Relaxed point defects in DyAl3C3 (Pnma)

Each is one defect in a periodic cell, named by the atoms that it adds and removes. Nearby atoms may have rearranged, and its site needn't be the most stable one. Unless it was free, the lattice is the bulk crystal's, which may come from another functional.

C in place of one Dy atom (Al48C49Dy15, charge +1), loosely relaxed in r2SCAN+rVV10:
112
Lattice="0 6.8302 -5.9159 0 -6.8302 -5.9159 -17.2342 0 0" pbc="T T T"
C -17.204 0.317 -11.341
C -1.111 -0.369 -11.155
Dy -8.605 0.846 -10.345
C -10.139 -0.866 -9.365
C -4.256 -0.818 -9.413
Al -2.238 -0.703 -9.362
Al -6.29 2.495 -9.416
Al -2.295 2.545 -9.394
C -10.127 2.555 -9.356
C -4.32 2.574 -9.39
C -15.411 -0.984 -9.273
Al -13.176 -0.897 -9.312
Al -6.275 -0.838 -9.301
C -15.423 2.623 -9.281
Al -13.181 2.555 -9.324
C -7.077 -2.564 -8.376
Al -10.924 -2.505 -8.39
Al -4.133 -2.522 -8.418
C -1.651 -2.495 -8.437
Al -14.951 0.822 -8.437
C -12.923 0.833 -8.37
Al -10.95 0.842 -8.402
C -7.084 0.846 -8.396
Al -4.07 0.888 -8.361
Al -14.883 -2.688 -8.292
C -12.894 -2.605 -8.344
C -1.801 0.909 -8.274
Dy -17.2 -0.82 -7.459
Dy -17.166 2.497 -7.48
Dy -8.666 -4.253 -7.382
Dy -0.104 -4.254 -7.39
Dy -8.622 -0.853 -7.402
Dy -8.624 2.549 -7.415
Al -2.424 3.912 -6.613
C -4.337 -2.502 -6.453
Al -6.32 0.856 -6.489
Al -12.651 -5.998 -6.392
C -10.358 -5.995 -6.392
C -4.28 -5.961 -6.408
Al -6.29 -5.891 -6.447
Al -2.292 -5.863 -6.355
C -15.706 -2.652 -6.377
Al -12.762 -2.601 -6.385
C -10.298 -2.559 -6.388
Al -6.307 -2.604 -6.449
Al -2.352 -2.397 -6.405
C -15.6 0.822 -6.412
Al -13.037 0.833 -6.417
C -10.17 0.851 -6.418
C -4.345 0.872 -6.393
C -15.662 4.29 -6.392
Al -12.833 4.269 -6.397
C -10.246 4.254 -6.399
Al -6.336 4.27 -6.43
C -4.313 4.265 -6.427
Al -2.352 0.861 -6.326
C -16.069 -6.035 -5.967
C -1.818 -4.111 -5.476
Al -10.922 2.52 -5.47
C -12.965 -4.312 -5.403
C -7.097 -4.263 -5.442
Al -4.083 -4.197 -5.445
Al -14.918 -0.929 -5.411
C -12.927 -0.876 -5.414
Al -10.922 -0.819 -5.449
C -6.94 -0.841 -5.416
Al -4.567 -0.832 -5.427
C -1.54 -0.817 -5.417
C -12.926 2.547 -5.418
Al -14.911 2.572 -5.416
C -6.911 2.567 -5.409
Al -4.597 2.554 -5.394
C -1.531 2.587 -5.431
C -12.952 5.971 -5.399
C -6.888 5.988 -5.428
Al -4.578 5.994 -5.445
Al -14.975 -4.296 -5.322
Al -10.943 -4.263 -5.326
Al -14.938 5.91 -5.329
Al -10.942 5.932 -5.336
Dy -0.029 -2.67 -4.502
Dy -0.032 0.836 -4.48
Dy -8.581 -2.56 -4.431
Dy -8.591 0.862 -4.443
Dy -17.168 4.278 -4.439
Dy -8.594 4.267 -4.419
C -10.274 -0.858 -3.451
Al -2.347 -0.914 -3.512
C -4.328 -0.836 -3.46
Al -12.681 2.568 -3.451
C -10.311 2.556 -3.463
Al -2.321 2.617 -3.546
C -15.669 -0.851 -3.437
Al -12.733 -0.888 -3.448
Al -6.316 -0.771 -3.402
C -15.703 2.531 -3.423
Al -6.3 2.565 -3.351
C -4.309 2.575 -3.444
Al -14.834 0.846 -2.784
Al -10.915 -2.624 -2.473
Al -4.525 -2.555 -2.511
C -1.557 -2.586 -2.479
C -6.946 -2.547 -2.474
C -12.923 0.84 -2.46
Al -10.903 0.839 -2.478
Al -4.045 0.859 -2.464
C -1.72 0.852 -2.457
C -12.888 -2.56 -2.443
Al -14.876 -2.498 -2.416
C -7.115 0.878 -2.445
Dy -0.028 -0.947 -1.62
Dy -8.642 -0.853 -1.472

C in place of one Dy atom (Al48C49Dy15, charge -1), loosely relaxed in r2SCAN+rVV10:
112
Lattice="0 6.8302 -5.9159 0 -6.8302 -5.9159 -17.2342 0 0" pbc="T T T"
C -17.176 0.311 -11.379
C -1.104 -0.377 -11.137
Dy -8.57 0.856 -10.342
Al -2.256 2.489 -9.455
C -10.133 -0.872 -9.366
C -4.253 -0.812 -9.406
Al -2.225 -0.678 -9.393
C -10.139 2.557 -9.363
Al -6.272 2.557 -9.368
C -4.304 2.565 -9.392
C -15.409 -0.967 -9.292
Al -13.207 -0.898 -9.321
Al -6.268 -0.835 -9.281
C -15.442 2.611 -9.293
Al -13.198 2.556 -9.336
C -12.912 -2.613 -8.357
Al -10.945 -2.576 -8.448
C -7.088 -2.558 -8.373
Al -4.061 -2.516 -8.419
C -1.679 -2.492 -8.437
Al -14.968 0.828 -8.419
C -12.929 0.834 -8.381
Al -10.954 0.841 -8.443
C -7.096 0.856 -8.383
Al -14.92 -2.638 -8.268
Al -4.035 0.891 -8.349
C -1.809 0.9 -8.264
Dy 0 -0.818 -7.459
Dy 0.001 2.509 -7.477
Dy -8.679 -4.268 -7.386
Dy -8.661 -0.856 -7.394
Dy -8.665 2.557 -7.406
Dy -0.114 -4.23 -7.345
Al -6.3 -2.609 -6.461
C -4.325 -2.502 -6.453
Al -6.316 0.868 -6.487
Al -2.305 4.081 -6.481
Al -6.302 4.273 -6.495
Al -12.641 -5.996 -6.393
C -10.375 -5.988 -6.403
C -4.274 -5.966 -6.411
Al -6.282 -5.892 -6.446
Al -2.284 -5.886 -6.366
C -15.733 -2.631 -6.406
Al -12.723 -2.601 -6.401
C -10.332 -2.57 -6.397
Al -2.338 -2.399 -6.38
C -15.688 0.836 -6.443
Al -12.824 0.835 -6.425
C -10.277 0.845 -6.406
C -4.336 0.872 -6.384
C -15.694 4.282 -6.394
Al -12.728 4.266 -6.402
C -10.314 4.261 -6.397
C -4.278 4.28 -6.418
Al -2.341 0.871 -6.299
C -16.029 -6.021 -6.056
C -1.81 -4.138 -5.513
Al -14.934 -0.916 -5.509
Al -14.919 2.539 -5.501
C -12.972 -4.304 -5.41
C -7.072 -4.262 -5.436
Al -4.082 -4.208 -5.45
C -12.938 -0.876 -5.43
C -6.906 -0.852 -5.413
Al -10.934 -0.848 -5.373
Al -4.601 -0.835 -5.422
C -1.504 -0.816 -5.42
C -12.934 2.545 -5.419
Al -10.933 2.533 -5.369
C -6.894 2.577 -5.42
Al -4.564 2.572 -5.407
C -1.515 2.555 -5.401
Al -14.936 5.906 -5.363
C -12.948 5.969 -5.402
C -6.868 5.991 -5.425
Al -4.59 5.992 -5.439
Al -14.995 -4.295 -5.342
Al -10.946 -4.27 -5.327
Al -10.937 5.952 -5.327
Dy -17.21 0.845 -4.454
Dy -8.569 -2.562 -4.432
Dy 0 -2.609 -4.426
Dy -8.564 0.852 -4.431
Dy -17.174 4.282 -4.439
Dy -8.56 4.266 -4.428
C -15.532 -0.898 -3.499
Al -13.115 -0.881 -3.463
Al -2.311 -0.854 -3.548
C -10.166 -0.847 -3.454
C -4.307 -0.849 -3.458
C -10.158 2.545 -3.462
Al -2.303 2.586 -3.539
Al -6.293 -0.845 -3.354
C -15.533 2.52 -3.439
Al -13.146 2.542 -3.445
Al -6.287 2.571 -3.353
C -4.299 2.579 -3.445
Al -10.939 -2.568 -2.528
C -7.091 -2.555 -2.461
Al -4.079 -2.574 -2.5
C -1.72 -2.619 -2.527
Al -14.963 0.775 -2.537
Al -10.957 0.846 -2.543
Al -4.062 0.855 -2.467
C -1.714 0.85 -2.463
Al -14.908 -2.551 -2.381
C -12.908 -2.558 -2.449
C -12.974 0.827 -2.442
C -7.084 0.867 -2.443
Dy -0.044 -0.931 -1.542
Dy -8.665 -0.847 -1.476

C in place of one Al atom (Al47C49Dy16, charge +1), loosely relaxed in r2SCAN+rVV10:
112
Lattice="0 6.8302 -5.9159 0 -6.8302 -5.9159 -17.2342 0 0" pbc="T T T"
Dy -8.574 0.849 -10.352
Dy -17.185 0.855 -10.355
C -4.309 -0.857 -9.367
Al -2.314 -0.853 -9.437
C -15.486 -0.843 -9.35
C -10.172 -0.844 -9.356
C -10.172 2.551 -9.358
C -4.309 2.564 -9.367
Al -2.314 2.56 -9.435
Al -13.148 -0.867 -9.285
Al -6.293 -0.853 -9.297
C -15.489 2.55 -9.348
Al -13.141 2.573 -9.283
Al -6.293 2.561 -9.298
Al -10.94 -2.581 -8.495
C -12.921 -2.63 -8.441
C -7.089 -2.571 -8.376
Al -4.107 -2.564 -8.375
C -1.692 -2.561 -8.382
C -7.08 0.854 -8.385
Al -4.104 0.853 -8.376
C -1.71 0.852 -8.384
Al -14.912 -2.594 -8.328
Al -14.98 0.854 -8.27
Al -10.903 0.853 -8.334
C -12.93 0.853 -7.973
Dy -8.673 -4.274 -7.406
Dy -0.052 -4.266 -7.386
Dy -8.64 -0.856 -7.407
Dy -0.085 -0.856 -7.393
Dy -8.638 2.565 -7.406
Dy -0.087 2.56 -7.394
Al -6.311 -5.977 -6.468
Al -6.306 -2.569 -6.473
Al -12.659 -2.516 -6.471
Al -6.303 0.855 -6.478
Al -12.659 4.222 -6.469
Al -6.306 4.275 -6.475
C -15.704 -5.977 -6.413
Al -12.691 -5.976 -6.394
C -10.344 -5.977 -6.407
C -4.307 -5.977 -6.401
C -15.683 -2.558 -6.421
C -4.308 -2.565 -6.406
C -10.393 -2.537 -6.412
C -15.818 0.854 -6.428
C -12.921 0.853 -6.432
C -10.05 0.856 -6.408
C -4.309 0.854 -6.405
C -10.392 4.245 -6.413
C -15.685 4.264 -6.423
C -4.308 4.272 -6.407
Al -2.32 -5.977 -6.337
Al -2.327 -2.564 -6.33
Al -2.332 0.854 -6.328
Al -2.327 4.272 -6.33
C -12.928 -0.491 -5.658
C -12.93 2.197 -5.658
Al -14.957 -0.812 -5.552
Al -14.897 -4.262 -5.485
Al -14.958 2.52 -5.549
Al -14.896 5.968 -5.488
C -6.938 -4.269 -5.424
Al -4.515 -4.269 -5.418
C -1.51 -4.27 -5.416
C -12.924 -4.242 -5.371
C -6.898 -0.862 -5.42
Al -4.536 -0.856 -5.416
C -1.528 -0.861 -5.409
Al -10.888 -0.743 -5.425
Al -10.89 2.453 -5.425
C -6.898 2.57 -5.418
Al -4.536 2.563 -5.415
C -1.527 2.569 -5.41
C -12.924 5.95 -5.372
C -6.935 5.974 -5.424
Al -4.515 5.976 -5.418
C -1.507 5.977 -5.417
Al -10.936 -4.259 -5.338
Al -10.936 5.965 -5.337
Dy -17.188 -2.563 -4.439
Dy -8.559 -2.56 -4.434
Dy -17.214 0.854 -4.443
Dy -8.536 0.853 -4.441
Dy -17.188 4.268 -4.438
Dy -8.561 4.271 -4.431
Al -2.314 -0.856 -3.51
C -15.482 -0.842 -3.494
Al -13.153 -0.765 -3.523
C -10.166 -0.842 -3.491
C -15.486 2.55 -3.493
Al -13.15 2.474 -3.524
C -10.168 2.549 -3.49
Al -2.314 2.566 -3.512
Al -6.29 -0.852 -3.371
C -4.306 -0.852 -3.446
Al -6.289 2.56 -3.369
C -4.306 2.56 -3.446
Al -10.937 -2.54 -2.579
C -7.089 -2.551 -2.462
Al -4.106 -2.559 -2.46
C -1.691 -2.561 -2.466
C -12.919 -2.492 -2.525
Al -10.942 0.853 -2.547
Al -4.107 0.854 -2.456
C -1.69 0.856 -2.462
Al -14.911 -2.53 -2.414
Al -14.919 0.855 -2.387
C -12.924 0.855 -2.445
C -7.089 0.853 -2.444
Dy -0.052 -0.853 -1.474
Dy -8.672 -0.849 -1.487

Dy in place of one C atom (Al48C47Dy17, charge +3), loosely relaxed in r2SCAN+rVV10:
112
Lattice="0 6.8302 -5.9159 0 -6.8302 -5.9159 -17.2342 0 0" pbc="T T T"
Dy -8.496 0.849 -10.404
Dy -0.036 0.849 -10.427
C -15.644 -0.866 -9.469
C -10.077 -0.89 -9.453
Al -2.329 -0.858 -9.47
Al -13.14 -0.696 -9.464
Al -13.244 2.428 -9.478
C -15.584 2.561 -9.47
C -10.072 2.587 -9.451
Al -2.328 2.561 -9.467
C -4.309 -0.859 -9.409
C -4.308 2.56 -9.409
Al -6.276 -0.865 -9.344
Al -6.275 2.562 -9.344
Al -10.768 0.851 -8.616
Al -10.944 -2.53 -8.506
Al -15.172 0.834 -8.511
C -7.083 -2.576 -8.417
Al -4.112 -2.566 -8.416
C -1.701 -2.562 -8.416
C -7.058 0.849 -8.412
Al -4.134 0.85 -8.415
C -1.701 0.851 -8.418
Al -14.992 -2.404 -8.295
C -12.958 -2.335 -8.325
C -12.961 4.04 -8.324
Dy -8.596 -0.85 -7.463
Dy -8.597 2.547 -7.462
Dy -0.085 -4.256 -7.43
Dy -8.598 -4.245 -7.416
Dy -0.134 -0.844 -7.426
Dy -0.131 2.542 -7.419
Dy -12.943 0.854 -6.922
C -15.696 -5.979 -6.472
Al -12.744 -5.979 -6.459
Al -6.291 -5.981 -6.511
C -4.31 -5.98 -6.456
C -10.351 -2.591 -6.478
Al -6.292 -2.565 -6.511
C -15.571 0.849 -6.487
Al -6.294 0.85 -6.499
C -10.319 0.85 -6.502
C -10.35 4.291 -6.478
Al -6.292 4.264 -6.51
C -10.305 -5.979 -6.39
Al -2.338 -5.978 -6.404
C -4.312 -2.56 -6.448
Al -2.344 -2.563 -6.373
C -15.728 -2.532 -6.433
Al -12.671 -2.537 -6.378
C -4.31 0.849 -6.444
Al -2.349 0.848 -6.36
C -15.727 4.235 -6.427
Al -12.674 4.241 -6.377
C -4.312 4.259 -6.448
Al -2.344 4.262 -6.373
Al -14.949 -4.258 -5.585
Al -14.946 5.961 -5.56
C -12.939 -4.277 -5.49
C -6.922 -4.268 -5.471
Al -4.489 -4.271 -5.465
C -1.554 -4.265 -5.466
Al -14.943 -0.887 -5.484
Al -10.828 -0.942 -5.472
C -6.902 -0.858 -5.463
Al -4.527 -0.857 -5.457
Al -14.945 2.587 -5.483
Al -10.828 2.643 -5.472
C -6.903 2.557 -5.462
Al -4.527 2.556 -5.456
C -12.936 5.982 -5.486
C -6.923 5.966 -5.472
Al -4.485 5.971 -5.465
C -1.557 5.969 -5.469
Al -10.911 -4.283 -5.387
C -1.525 -0.851 -5.44
C -1.528 2.546 -5.444
Al -10.904 5.983 -5.397
C -12.889 -0.846 -5.26
C -12.89 2.551 -5.259
Dy -17.232 -2.578 -4.465
Dy -8.524 -2.574 -4.481
Dy -8.561 0.847 -4.456
Dy -0.006 0.851 -4.457
Dy -8.522 4.274 -4.476
Dy 0.001 4.275 -4.468
Al -12.182 0.852 -4.379
C -4.31 -0.857 -3.487
Al -2.324 -0.856 -3.543
C -10.208 -0.813 -3.498
C -10.207 2.511 -3.499
C -4.308 2.556 -3.487
Al -2.323 2.552 -3.545
C -15.472 -0.899 -3.441
Al -6.289 -0.854 -3.428
C -15.473 2.6 -3.441
Al -6.287 2.555 -3.427
Al -13.346 -1.078 -3.328
Al -13.348 2.784 -3.327
Al -10.948 -2.608 -2.591
C -12.898 0.853 -2.55
C -7.082 -2.556 -2.503
Al -4.125 -2.565 -2.5
C -1.689 -2.569 -2.498
Al -4.16 0.85 -2.506
C -1.649 0.849 -2.517
C -7.091 0.85 -2.498
Al -14.996 -2.707 -2.369
Al -10.817 0.849 -2.374
Al -14.962 0.851 -2.43
Dy -8.597 -0.885 -1.502
Dy -0.083 -0.871 -1.507

Dy in place of one C atom (Al48C47Dy17, charge +5), loosely relaxed in r2SCAN+rVV10:
112
Lattice="0 6.8302 -5.9159 0 -6.8302 -5.9159 -17.2342 0 0" pbc="T T T"
Dy -0.063 0.852 -10.457
Dy -8.482 0.851 -10.425
Al -2.33 -0.852 -9.46
C -15.518 -0.847 -9.46
Al -13.214 -0.803 -9.501
C -15.519 2.548 -9.46
Al -13.212 2.504 -9.501
Al -2.33 2.553 -9.461
C -10.137 -0.868 -9.436
Al -6.273 -0.859 -9.35
C -4.307 -0.856 -9.409
C -10.137 2.57 -9.437
Al -6.273 2.56 -9.35
C -4.307 2.557 -9.409
Al -10.761 0.851 -8.624
Al -10.952 -2.538 -8.498
Al -15.207 0.851 -8.517
C -7.086 -2.563 -8.419
Al -4.134 -2.562 -8.418
C -1.673 -2.556 -8.414
C -7.066 0.85 -8.415
Al -4.164 0.85 -8.415
C -1.67 0.85 -8.415
Al -14.985 -2.438 -8.273
C -12.958 -2.37 -8.321
Dy -8.581 -0.866 -7.453
Dy -8.581 2.568 -7.455
Dy -8.605 -4.251 -7.428
Dy -0.073 -4.259 -7.432
Dy -0.146 -0.863 -7.406
Dy -0.146 2.563 -7.407
Dy -12.965 0.852 -6.866
C -15.691 -5.98 -6.477
Al -12.79 -5.98 -6.463
Al -6.289 -5.98 -6.524
C -4.311 -5.979 -6.459
C -10.333 -2.599 -6.473
Al -6.29 -2.563 -6.503
C -15.519 0.85 -6.508
C -10.397 0.85 -6.505
Al -6.302 0.85 -6.49
C -10.334 4.299 -6.473
Al -6.29 4.265 -6.503
C -10.264 -5.98 -6.387
Al -2.343 -5.98 -6.414
C -4.31 -2.561 -6.448
Al -2.342 -2.573 -6.376
C -15.729 -2.538 -6.422
Al -12.685 -2.538 -6.379
Al -2.348 0.85 -6.373
C -4.314 0.851 -6.441
C -15.729 4.238 -6.422
Al -12.684 4.238 -6.378
C -4.31 4.263 -6.448
Al -2.342 4.275 -6.376
Al -14.943 -4.264 -5.591
Al -14.944 5.964 -5.592
C -12.936 -4.275 -5.504
C -6.934 -4.267 -5.473
Al -4.484 -4.275 -5.464
C -1.543 -4.27 -5.46
Al -10.828 -0.961 -5.474
Al -14.948 -0.896 -5.476
C -6.955 -0.858 -5.464
Al -4.488 -0.859 -5.457
Al -14.947 2.596 -5.476
C -6.955 2.558 -5.465
Al -4.489 2.56 -5.457
Al -10.828 2.661 -5.472
C -12.936 5.976 -5.504
C -6.936 5.969 -5.473
Al -4.483 5.976 -5.464
C -1.541 5.971 -5.459
Al -10.912 -4.293 -5.405
C -1.519 -0.85 -5.439
C -1.52 2.551 -5.442
Al -10.912 5.994 -5.404
C -12.887 -0.836 -5.256
C -12.887 2.536 -5.256
Dy -8.522 -2.572 -4.472
Dy 0.002 -2.577 -4.464
Dy -8.566 0.85 -4.459
Dy -0.015 0.853 -4.454
Dy -17.232 4.273 -4.464
Dy -8.522 4.272 -4.473
Al -12.118 0.849 -4.355
C -4.308 -0.86 -3.491
Al -2.322 -0.857 -3.532
C -10.222 -0.809 -3.505
C -10.22 2.51 -3.503
C -4.307 2.561 -3.491
Al -2.321 2.558 -3.533
C -15.478 -0.901 -3.445
Al -6.287 -0.853 -3.432
C -15.476 2.601 -3.444
Al -6.287 2.555 -3.432
Al -13.339 -1.06 -3.323
Al -13.336 2.76 -3.323
Al -10.952 -2.591 -2.582
C -12.898 0.85 -2.55
C -7.085 -2.566 -2.503
Al -4.134 -2.568 -2.502
C -1.673 -2.573 -2.498
C -7.086 0.851 -2.507
Al -4.164 0.85 -2.512
C -1.645 0.851 -2.517
C -12.958 -2.759 -2.404
Al -14.985 -2.692 -2.357
Al -14.967 0.85 -2.441
Al -10.817 0.85 -2.349
Dy -8.605 -0.879 -1.514
Dy -0.073 -0.87 -1.517

Dy in place of one C atom (Al48C47Dy17, charge +7), loosely relaxed in r2SCAN+rVV10:
112
Lattice="0 6.8302 -5.9159 0 -6.8302 -5.9159 -17.2342 0 0" pbc="T T T"
Dy -8.581 0.869 -10.37
Dy -0.117 0.875 -10.375
Al -2.424 -0.838 -9.453
Al -13.001 -0.877 -9.399
C -10.159 -0.84 -9.405
Al -6.342 -0.816 -9.359
C -4.376 -0.827 -9.394
C -10.364 2.562 -9.367
Al -6.336 2.572 -9.361
C -4.362 2.577 -9.387
Al -2.386 2.589 -9.424
C -15.636 2.668 -9.398
C -15.592 -0.804 -9.302
Al -12.546 2.517 -9.305
Al -14.815 0.978 -8.807
Al -10.882 -2.512 -8.51
C -12.896 -2.55 -8.433
C -7.049 -2.54 -8.395
Al -4.399 -2.529 -8.391
C -1.668 -2.523 -8.387
C -12.925 0.826 -8.361
Al -10.871 0.763 -8.44
C -7.098 0.883 -8.39
Al -4.31 0.874 -8.393
C -1.677 0.87 -8.396
Al -14.893 -2.574 -8.339
Dy -0.27 -0.91 -7.524
Dy -0.188 2.626 -7.452
Dy -0.077 -4.253 -7.383
Dy -8.606 -4.233 -7.41
Dy -8.584 -0.845 -7.412
Dy -8.629 2.572 -7.409
C -15.744 -6.02 -6.474
Al -6.339 -5.936 -6.459
Al -12.525 -2.543 -6.546
C -10.336 -2.547 -6.453
Al -12.657 4.32 -6.465
C -4.362 -5.955 -6.437
Al -2.392 -5.966 -6.393
Al -12.715 -5.921 -6.395
C -10.335 -5.927 -6.398
C -15.619 -2.593 -6.381
Al -6.336 -2.559 -6.433
Al -2.394 -2.552 -6.379
C -4.361 -2.537 -6.421
Al -12.48 0.89 -6.422
C -10.376 0.857 -6.418
Al -6.342 0.897 -6.444
C -4.362 0.871 -6.424
Al -2.388 0.86 -6.391
C -15.759 4.297 -6.353
C -10.386 4.305 -6.434
Al -6.347 4.268 -6.446
C -4.367 4.286 -6.429
Al -2.397 4.312 -6.395
Dy -14.989 -0.342 -5.812
Al -14.971 -4.437 -5.601
C -12.941 2.573 -5.453
Al -14.924 6.029 -5.484
Al -4.51 5.999 -5.453
Al -4.399 -4.251 -5.442
C -1.638 -4.255 -5.448
Al -10.877 -4.237 -5.424
C -7.052 -4.242 -5.435
C -12.976 -4.138 -5.365
C -12.863 -0.91 -5.384
Al -10.835 -0.877 -5.398
C -7.012 -0.836 -5.429
Al -4.521 -0.832 -5.44
C -1.566 -0.823 -5.444
Al -10.888 2.621 -5.393
C -7.07 2.577 -5.446
Al -4.385 2.58 -5.443
C -1.642 2.584 -5.426
C -12.941 6.013 -5.449
Al -10.927 6.021 -5.385
C -7.01 6.004 -5.448
C -1.614 5.997 -5.447
Al -14.829 2.961 -5.236
Dy -17.223 -2.517 -4.473
Al -14.041 -2.47 -4.475
Dy -8.568 4.301 -4.455
Dy -0.092 4.273 -4.462
Dy -8.548 -2.542 -4.439
Dy -8.589 0.882 -4.436
Dy -0.23 0.907 -4.317
C -15.582 -0.906 -3.519
Al -2.384 -0.881 -3.5
C -4.354 -0.845 -3.47
C -15.673 2.547 -3.476
Al -12.807 2.574 -3.453
C -10.23 2.599 -3.483
Al -6.338 2.569 -3.458
C -4.365 2.585 -3.469
Al -2.408 2.626 -3.466
C -10.32 -0.807 -3.437
Al -6.339 -0.826 -3.419
Al -12.572 -0.705 -3.386
C -12.966 -2.52 -2.583
Al -4.333 -2.555 -2.477
C -1.649 -2.572 -2.469
Al -10.877 -2.525 -2.497
C -7.103 -2.544 -2.476
Al -14.891 0.823 -2.506
C -7.104 0.875 -2.48
Al -4.28 0.87 -2.488
C -1.689 0.873 -2.494
C -12.896 0.93 -2.429
Al -10.88 0.962 -2.447
Al -14.97 -2.547 -2.241
Dy -8.627 -0.818 -1.478
Dy -0.092 -0.828 -1.468

Dy in place of one C atom (Al48C47Dy17, charge +4, atomic moments summing to 0.6 μB), relaxed in r2SCAN+rVV10:
112
Lattice="0 6.8302 -5.9159 0 -6.8302 -5.9159 -17.2342 0 0" pbc="T T T"
Dy -0.049 0.85 -10.448
Dy -8.491 0.851 -10.414
C -15.559 -0.856 -9.466
Al -2.329 -0.854 -9.461
Al -13.221 -0.765 -9.492
Al -13.22 2.465 -9.491
C -15.56 2.556 -9.466
Al -2.329 2.555 -9.461
C -10.101 -0.879 -9.446
C -4.307 -0.858 -9.409
C -10.102 2.58 -9.446
C -4.307 2.558 -9.409
Al -6.274 -0.861 -9.349
Al -6.275 2.562 -9.349
Al -10.766 0.85 -8.622
Al -10.949 -2.53 -8.501
Al -15.185 0.85 -8.509
C -7.08 -2.567 -8.417
Al -4.132 -2.563 -8.416
C -1.678 -2.559 -8.414
C -7.058 0.85 -8.413
Al -4.162 0.85 -8.415
C -1.676 0.85 -8.418
Al -14.987 -2.431 -8.282
C -12.958 -2.355 -8.323
Dy -8.591 -0.854 -7.452
Dy -8.592 2.554 -7.453
Dy -8.603 -4.251 -7.427
Dy -0.076 -4.26 -7.428
Dy -0.136 -0.852 -7.407
Dy -0.136 2.552 -7.407
Dy -12.957 0.85 -6.89
C -15.675 -5.98 -6.476
Al -12.813 -5.98 -6.465
Al -6.291 -5.98 -6.518
C -4.31 -5.98 -6.456
C -10.335 -2.596 -6.475
Al -6.289 -2.561 -6.504
C -15.558 0.85 -6.492
C -10.351 0.85 -6.491
Al -6.301 0.85 -6.489
C -10.335 4.296 -6.475
Al -6.29 4.262 -6.504
C -10.261 -5.98 -6.388
Al -2.341 -5.979 -6.409
C -4.309 -2.56 -6.448
Al -2.341 -2.568 -6.377
C -15.726 -2.533 -6.427
Al -12.681 -2.538 -6.379
C -4.314 0.851 -6.442
Al -2.35 0.85 -6.372
C -15.726 4.233 -6.427
Al -12.681 4.239 -6.379
C -4.309 4.261 -6.448
Al -2.341 4.268 -6.377
Al -14.947 -4.255 -5.584
Al -14.947 5.956 -5.585
C -12.937 -4.277 -5.5
C -6.929 -4.267 -5.474
Al -4.486 -4.272 -5.464
C -1.547 -4.268 -5.463
Al -10.826 -0.957 -5.47
Al -14.944 -0.886 -5.48
C -6.934 -0.857 -5.461
Al -4.5 -0.857 -5.456
Al -14.943 2.587 -5.48
C -6.934 2.558 -5.461
Al -4.5 2.559 -5.456
Al -10.826 2.658 -5.469
C -12.937 5.978 -5.5
C -6.929 5.968 -5.473
Al -4.486 5.973 -5.464
C -1.548 5.97 -5.463
Al -10.912 -4.295 -5.401
C -1.529 -0.848 -5.441
C -1.528 2.549 -5.441
Al -10.912 5.995 -5.401
C -12.886 -0.846 -5.259
C -12.885 2.546 -5.259
Dy -8.523 -2.571 -4.471
Dy 0.001 -2.572 -4.469
Dy -0.01 0.85 -4.462
Dy -8.575 0.85 -4.463
Dy -8.522 4.271 -4.472
Dy 0 4.275 -4.468
Al -12.136 0.85 -4.372
C -4.308 -0.858 -3.489
Al -2.323 -0.854 -3.535
C -10.221 -0.81 -3.498
C -10.22 2.511 -3.498
C -4.308 2.559 -3.489
Al -2.323 2.556 -3.535
C -15.474 -0.901 -3.444
Al -6.287 -0.855 -3.432
C -15.474 2.602 -3.445
Al -6.287 2.556 -3.432
Al -13.336 -1.071 -3.329
Al -13.336 2.77 -3.329
Al -10.949 -2.599 -2.585
C -12.9 0.85 -2.556
C -7.08 -2.563 -2.501
Al -4.132 -2.566 -2.501
C -1.678 -2.57 -2.499
C -7.082 0.85 -2.506
Al -4.171 0.851 -2.508
C -1.643 0.85 -2.515
C -12.958 -2.775 -2.407
Al -14.988 -2.7 -2.366
Al -14.968 0.85 -2.445
Al -10.824 0.85 -2.351
Dy -8.603 -0.878 -1.512
Dy -0.076 -0.869 -1.511
